Cubic AgRa2ReO6 from first principles

AgRa2ReO6 was derived from NaRa2ReO6 (Fm-3m; itself a constructed crystal) by replacing Na by Ag.

Method
HSE06: hybrid DFT (VASP), gave the structure
r2SCAN: meta-GGA DFT (VASP), relaxed for itself
PET-MAD-S 1.6: machine-learned potential, relaxed for itself

Computing times, on virtual CPUs of a shared Intel Xeon server
Method | k-points | One run
HSE06 (VASP) | 3×3×3 | 5 min on 8 CPUs
r2SCAN (VASP) | 6×6×6 | 3.6 min on 1 CPU
revTPSS (VASP) | 6×6×6 | 3.3 min on 2 CPUs
MS-PBEl (VASP) | 6×6×6 | 3.8 min on 1 CPU
DSH (VASP) | 3×3×3 | 5.9 min on 6 CPUs
PET-MAD-S 1.6 | n/a | under 1 s on 1 CPU
One run is the wall time to compute the 10-atom cell from scratch, at fixed geometry with those k-points, plus any analysis of its bands, orbitals and charges, which differs between methods. One run of DSH (VASP) leaves out the run for its permittivity. Semilocal runs correct the energies, forces and stresses of HSE06 (VASP) for a coarse k-mesh, and a single run's time leaves them out.

Spin-orbit coupling is left out of the properties listed below, though the crystal holds Ra and Re. The HSE06 k-mesh is coarse, which can put its gap about 0.05 eV off.

Structure
The crystal is cubic (Fm-3m). Its primitive cell in extended XYZ format, in Å:
10
Lattice="0 4.2776 4.2776 4.2776 0 4.2776 4.2776 4.2776 0" pbc="T T T"
O 2.402 4.278 4.278
O 6.153 4.278 4.278
O 4.278 2.402 4.278
O 4.278 6.153 4.278
O 4.278 4.278 2.402
O 4.278 4.278 6.153
Ag 0 0 0
Re 4.278 4.278 4.278
Ra 2.139 2.139 2.139
Ra 6.416 6.416 6.416

Re has 6 O at 1.88 Å; Ag has 6 O at 2.40 Å.

Properties
Band gap (eV): HSE06 gives 2.36, r2SCAN gives 1.22
Formation energy (eV/atom): HSE06 gives −1.898, r2SCAN gives −2.139
Volume per atom (Å³): HSE06 gives 15.65, r2SCAN gives 15.65, PET-MAD-S 1.6 gives 15.84
Bulk modulus (GPa): PET-MAD-S 1.6 gives 80
Harmonic-mean electron mass (m_e): r2SCAN gives 2.959
Shear modulus (GPa): PET-MAD-S 1.6 gives 30

In HSE06 the gap is indirect. The hybrid DSH in the program VASP disagrees on the band gap, giving 3.22 eV. PBEsol in the program VASP disagrees on the bulk modulus, giving 103 GPa.

Stability
At 0 K, PBEsol in the program VASP finds it unstable, with imaginary vibration at the zone centre (down to 101i cm⁻¹).